Relaxed structures from a DFT study of the reaction SiH2Cl* + H* → SiH2* + HCl(g) (elimination from an adsorbed fragment; the group's Cl leaves with the other site's H) at an atom of a step's edge and the lower terrace's nearest (C-SiH2Cl and Si-H) on otherwise H-covered 4H-SiC(0001) with bilayer steps

They can include metastable forms and reference structures, such as a clean host or a free molecule. Learned potentials proposed many of the starting structures, and made any amorphous part.

A slab (C80ClH65Si81), relaxed in r2SCAN+rVV10 with the first 96 atoms held:
227
Lattice="12.2996 0 0 0 21.3035 0 0 0 22.5" pbc="T T F"
H 0 1.775 6
H 3.075 1.775 6
H 6.15 1.775 6
H 9.225 1.775 6
H 1.537 4.438 6
H 4.612 4.438 6
H 7.687 4.438 6
H 10.762 4.438 6
H 0 7.101 6
H 3.075 7.101 6
H 6.15 7.101 6
H 9.225 7.101 6
H 1.537 9.764 6
H 4.612 9.764 6
H 7.687 9.764 6
H 10.762 9.764 6
H 0 12.427 6
H 3.075 12.427 6
H 6.15 12.427 6
H 9.225 12.427 6
H 1.537 15.09 6
H 4.612 15.09 6
H 7.687 15.09 6
H 10.762 15.09 6
H 0 17.753 6
H 3.075 17.753 6
H 6.15 17.753 6
H 9.225 17.753 6
H 1.537 20.416 6
H 4.612 20.416 6
H 7.687 20.416 6
H 10.762 20.416 6
C 0 1.775 7.08
C 3.075 1.775 7.08
C 6.15 1.775 7.08
C 9.225 1.775 7.08
C 1.537 4.438 7.08
C 4.612 4.438 7.08
C 7.687 4.438 7.08
C 10.762 4.438 7.08
C 0 7.101 7.08
C 3.075 7.101 7.08
C 6.15 7.101 7.08
C 9.225 7.101 7.08
C 1.537 9.764 7.08
C 4.612 9.764 7.08
C 7.687 9.764 7.08
C 10.762 9.764 7.08
C 0 12.427 7.08
C 3.075 12.427 7.08
C 6.15 12.427 7.08
C 9.225 12.427 7.08
C 1.537 15.09 7.08
C 4.612 15.09 7.08
C 7.687 15.09 7.08
C 10.762 15.09 7.08
C 0 17.753 7.08
C 3.075 17.753 7.08
C 6.15 17.753 7.08
C 9.225 17.753 7.08
C 1.537 20.416 7.08
C 4.612 20.416 7.08
C 7.687 20.416 7.08
C 10.762 20.416 7.08
Si 0 0 7.707
Si 3.075 0 7.707
Si 6.15 0 7.707
Si 9.225 0 7.707
Si 1.537 2.663 7.707
Si 4.612 2.663 7.707
Si 7.687 2.663 7.707
Si 10.762 2.663 7.707
Si 0 5.326 7.707
Si 3.075 5.326 7.707
Si 6.15 5.326 7.707
Si 9.225 5.326 7.707
Si 1.537 7.989 7.707
Si 4.612 7.989 7.707
Si 7.687 7.989 7.707
Si 10.762 7.989 7.707
Si 0 10.652 7.707
Si 3.075 10.652 7.707
Si 6.15 10.652 7.707
Si 9.225 10.652 7.707
Si 1.537 13.315 7.707
Si 4.612 13.315 7.707
Si 7.687 13.315 7.707
Si 10.762 13.315 7.707
Si 0 15.978 7.707
Si 3.075 15.978 7.707
Si 6.15 15.978 7.707
Si 9.225 15.978 7.707
Si 1.537 18.641 7.707
Si 4.612 18.641 7.707
Si 7.687 18.641 7.707
Si 10.762 18.641 7.707
C 0 0.005 9.545
C 3.075 0.004 9.546
C 6.15 0.004 9.546
C 9.225 0.005 9.546
C 1.538 2.647 9.577
C 4.612 2.646 9.578
C 7.687 2.647 9.577
C 10.762 2.648 9.578
C 0 5.295 9.6
C 3.077 5.295 9.596
C 6.148 5.295 9.597
C 9.225 5.295 9.6
C 1.538 7.967 9.601
C 4.613 7.992 9.631
C 7.687 7.967 9.6
C 10.762 7.967 9.602
C 0.001 10.644 9.608
C 3.078 10.648 9.624
C 6.147 10.648 9.625
C 9.224 10.644 9.608
C 1.53 13.326 9.585
C 4.612 13.325 9.584
C 7.693 13.326 9.586
C 10.762 13.32 9.596
C -0.001 15.995 9.6
C 3.074 15.995 9.6
C 6.15 15.995 9.6
C 9.226 15.995 9.6
C 1.537 18.676 9.649
C 4.612 18.675 9.649
C 7.687 18.676 9.649
C 10.762 18.676 9.649
Si 0 1.754 10.172
Si 3.075 1.753 10.172
Si 6.15 1.753 10.172
Si 9.225 1.754 10.172
Si 1.538 4.398 10.227
Si 4.612 4.396 10.227
Si 7.687 4.398 10.227
Si 10.762 4.398 10.23
Si 0.001 7.064 10.233
Si 3.076 7.064 10.229
Si 6.149 7.064 10.229
Si 9.225 7.064 10.233
Si 1.537 9.743 10.244
Si 7.688 9.742 10.244
Si 10.762 9.743 10.243
Si 0.001 12.428 10.205
Si 3.068 12.442 10.187
Si 6.155 12.442 10.188
Si 9.224 12.428 10.205
Si 1.536 15.102 10.212
Si 4.612 15.101 10.212
Si 7.689 15.102 10.212
Si 10.762 15.1 10.215
Si -0.001 17.772 10.245
Si 3.075 17.771 10.245
Si 6.15 17.772 10.245
Si 9.225 17.772 10.245
Si 4.613 9.779 10.321
Si 1.537 20.495 10.256
Si 4.612 20.494 10.257
Si 7.688 20.495 10.257
Si 10.762 20.495 10.256
H 0.009 12.463 11.697
H 3.05 12.516 11.664
H 6.167 12.514 11.666
H 9.216 12.462 11.697
H 1.536 15.086 11.702
H 4.612 15.084 11.703
H 7.688 15.086 11.702
H 10.762 15.093 11.705
H 0 17.736 11.736
H 3.075 17.736 11.736
H 6.15 17.736 11.736
H 9.225 17.736 11.736
C 0 1.582 12.047
C 3.075 1.581 12.047
C 6.15 1.581 12.047
C 9.225 1.582 12.047
C 1.537 4.284 12.113
C 4.613 4.282 12.114
C 7.689 4.284 12.114
C 10.763 4.288 12.116
C 0.001 6.986 12.121
C 3.075 6.966 12.104
C 6.151 6.965 12.105
C 9.226 6.985 12.12
C 1.541 9.621 12.114
C 7.686 9.62 12.113
C 10.763 9.632 12.117
Si 1.537 0.514 12.346
Si 4.612 0.514 12.346
Si 7.688 0.514 12.346
Si 10.762 0.514 12.346
C 4.614 9.676 12.28
H 1.553 10.631 12.548
H 7.675 10.63 12.547
H 10.762 10.644 12.545
Si 0 3.357 12.718
Si 3.074 3.355 12.718
Si 6.151 3.355 12.718
Si 9.226 3.357 12.718
Si 1.535 6.072 12.731
Si 4.613 6.07 12.727
Si 7.691 6.071 12.731
Si 10.763 6.079 12.734
Si -0.001 8.764 12.75
Si 9.228 8.763 12.749
Si 3.047 8.716 12.766
Si 6.18 8.715 12.765
Si 4.629 11.096 13.547
H 5.864 11.897 13.499
H 3.435 11.956 13.475
H 1.537 21.195 13.697
H 4.612 21.196 13.697
H 7.688 21.196 13.697
H 10.763 21.195 13.696
H 0.001 3.347 14.208
H 3.074 3.347 14.208
H 6.151 3.347 14.208
H 9.224 3.347 14.208
H 1.545 6.083 14.221
H 4.613 6.096 14.218
H 7.682 6.083 14.221
H 10.763 6.088 14.225
H 2.943 8.632 14.242
H 6.282 8.637 14.243
H 0 8.772 14.239
H 9.227 8.771 14.238
Cl 4.593 10.442 15.515

A slab (C80H64Si81), relaxed in r2SCAN+rVV10 with the first 96 atoms held:
225
Lattice="12.2996 0 0 0 21.3035 0 0 0 22.5" pbc="T T F"
H 0 1.775 6
H 3.075 1.775 6
H 6.15 1.775 6
H 9.225 1.775 6
H 1.537 4.438 6
H 4.612 4.438 6
H 7.687 4.438 6
H 10.762 4.438 6
H 0 7.101 6
H 3.075 7.101 6
H 6.15 7.101 6
H 9.225 7.101 6
H 1.537 9.764 6
H 4.612 9.764 6
H 7.687 9.764 6
H 10.762 9.764 6
H 0 12.427 6
H 3.075 12.427 6
H 6.15 12.427 6
H 9.225 12.427 6
H 1.537 15.09 6
H 4.612 15.09 6
H 7.687 15.09 6
H 10.762 15.09 6
H 0 17.753 6
H 3.075 17.753 6
H 6.15 17.753 6
H 9.225 17.753 6
H 1.537 20.416 6
H 4.612 20.416 6
H 7.687 20.416 6
H 10.762 20.416 6
C 0 1.775 7.08
C 3.075 1.775 7.08
C 6.15 1.775 7.08
C 9.225 1.775 7.08
C 1.537 4.438 7.08
C 4.612 4.438 7.08
C 7.687 4.438 7.08
C 10.762 4.438 7.08
C 0 7.101 7.08
C 3.075 7.101 7.08
C 6.15 7.101 7.08
C 9.225 7.101 7.08
C 1.537 9.764 7.08
C 4.612 9.764 7.08
C 7.687 9.764 7.08
C 10.762 9.764 7.08
C 0 12.427 7.08
C 3.075 12.427 7.08
C 6.15 12.427 7.08
C 9.225 12.427 7.08
C 1.537 15.09 7.08
C 4.612 15.09 7.08
C 7.687 15.09 7.08
C 10.762 15.09 7.08
C 0 17.753 7.08
C 3.075 17.753 7.08
C 6.15 17.753 7.08
C 9.225 17.753 7.08
C 1.537 20.416 7.08
C 4.612 20.416 7.08
C 7.687 20.416 7.08
C 10.762 20.416 7.08
Si 0 0 7.707
Si 3.075 0 7.707
Si 6.15 0 7.707
Si 9.225 0 7.707
Si 1.537 2.663 7.707
Si 4.612 2.663 7.707
Si 7.687 2.663 7.707
Si 10.762 2.663 7.707
Si 0 5.326 7.707
Si 3.075 5.326 7.707
Si 6.15 5.326 7.707
Si 9.225 5.326 7.707
Si 1.537 7.989 7.707
Si 4.612 7.989 7.707
Si 7.687 7.989 7.707
Si 10.762 7.989 7.707
Si 0 10.652 7.707
Si 3.075 10.652 7.707
Si 6.15 10.652 7.707
Si 9.225 10.652 7.707
Si 1.537 13.315 7.707
Si 4.612 13.315 7.707
Si 7.687 13.315 7.707
Si 10.762 13.315 7.707
Si 0 15.978 7.707
Si 3.075 15.978 7.707
Si 6.15 15.978 7.707
Si 9.225 15.978 7.707
Si 1.537 18.641 7.707
Si 4.612 18.641 7.707
Si 7.687 18.641 7.707
Si 10.762 18.641 7.707
C 3.073 0.01 9.547
C 6.148 0.011 9.547
C 9.222 0.01 9.547
C 12.298 0.009 9.547
C 1.533 2.652 9.578
C 4.609 2.657 9.579
C 7.682 2.658 9.58
C 10.757 2.652 9.578
C 3.068 5.3 9.6
C 6.143 5.31 9.606
C 9.217 5.302 9.602
C 12.291 5.295 9.599
C 1.524 7.959 9.594
C 4.603 7.97 9.601
C 7.678 7.975 9.603
C 10.752 7.969 9.602
C 3.059 10.621 9.581
C 6.14 10.643 9.598
C 9.217 10.648 9.607
C 12.287 10.643 9.604
C 4.634 13.315 9.597
C 7.713 13.329 9.576
C 10.779 13.32 9.595
C 0.011 15.988 9.601
C 3.082 15.991 9.601
C 6.155 15.994 9.601
C 9.232 15.996 9.6
C 1.579 13.296 9.655
C 1.54 18.677 9.65
C 4.614 18.679 9.65
C 7.688 18.679 9.65
C 10.765 18.677 9.651
Si 3.071 1.762 10.173
Si 6.145 1.763 10.173
Si 9.218 1.762 10.173
Si 12.295 1.76 10.172
Si 1.53 4.404 10.229
Si 4.606 4.41 10.232
Si 7.677 4.412 10.233
Si 10.752 4.403 10.229
Si 3.062 7.069 10.229
Si 6.136 7.084 10.241
Si 9.211 7.072 10.234
Si 12.284 7.062 10.23
Si 1.515 9.731 10.222
Si 4.589 9.746 10.225
Si 10.748 9.745 10.242
Si 7.674 9.752 10.239
Si 0.01 12.421 10.221
Si 6.188 12.432 10.174
Si 9.237 12.432 10.201
Si 1.551 15.095 10.23
Si 4.62 15.095 10.214
Si 7.695 15.101 10.21
Si 10.77 15.1 10.214
Si 0.004 17.769 10.245
Si 3.078 17.771 10.245
Si 6.152 17.773 10.245
Si 9.227 17.774 10.245
Si 3.15 12.364 10.291
Si 1.536 20.5 10.26
Si 4.611 20.501 10.259
Si 7.684 20.501 10.26
Si 10.76 20.5 10.259
H 6.277 12.467 11.649
H 12.275 12.438 11.714
H 9.227 12.473 11.692
H 1.549 15.125 11.722
H 4.614 15.086 11.706
H 7.692 15.08 11.7
H 10.768 15.092 11.705
H 0.002 17.732 11.737
H 3.078 17.734 11.737
H 6.151 17.736 11.737
H 9.225 17.737 11.737
C 3.068 1.599 12.049
C 6.141 1.602 12.049
C 9.212 1.601 12.049
C 12.291 1.597 12.049
C 1.524 4.303 12.117
C 4.599 4.317 12.12
C 7.664 4.325 12.122
C 10.743 4.3 12.117
C 3.049 7.012 12.114
C 9.196 7.009 12.122
C 12.268 6.983 12.116
C 6.105 7.069 12.133
C 1.472 9.615 12.089
C 10.724 9.639 12.117
C 7.648 9.676 12.116
C 4.509 9.796 12.112
Si 1.531 0.531 12.349
Si 4.606 0.531 12.349
Si 7.677 0.531 12.349
Si 10.752 0.532 12.349
H 1.407 10.624 12.509
H 7.692 10.701 12.511
H 10.744 10.653 12.541
Si 3.919 11.596 12.542
Si 3.064 3.378 12.72
Si 6.134 3.382 12.721
Si 9.203 3.381 12.721
Si 12.285 3.373 12.719
Si 1.514 6.096 12.731
Si 4.587 6.117 12.736
Si 7.647 6.13 12.739
Si 10.731 6.09 12.733
Si 3.028 8.794 12.731
Si 9.18 8.787 12.749
Si 12.253 8.753 12.737
Si 6.066 8.893 12.75
H 4.948 12.437 13.196
H 2.846 11.515 13.569
H 1.532 21.216 13.701
H 4.606 21.215 13.7
H 7.677 21.216 13.701
H 10.752 21.216 13.701
H 3.063 3.363 14.21
H 6.133 3.364 14.211
H 9.204 3.365 14.211
H 12.285 3.362 14.209
H 1.518 6.108 14.222
H 4.579 6.117 14.227
H 7.652 6.13 14.23
H 10.734 6.099 14.225
H 3.047 8.796 14.22
H 9.18 8.79 14.239
H 12.274 8.767 14.227
H 6.055 8.885 14.239
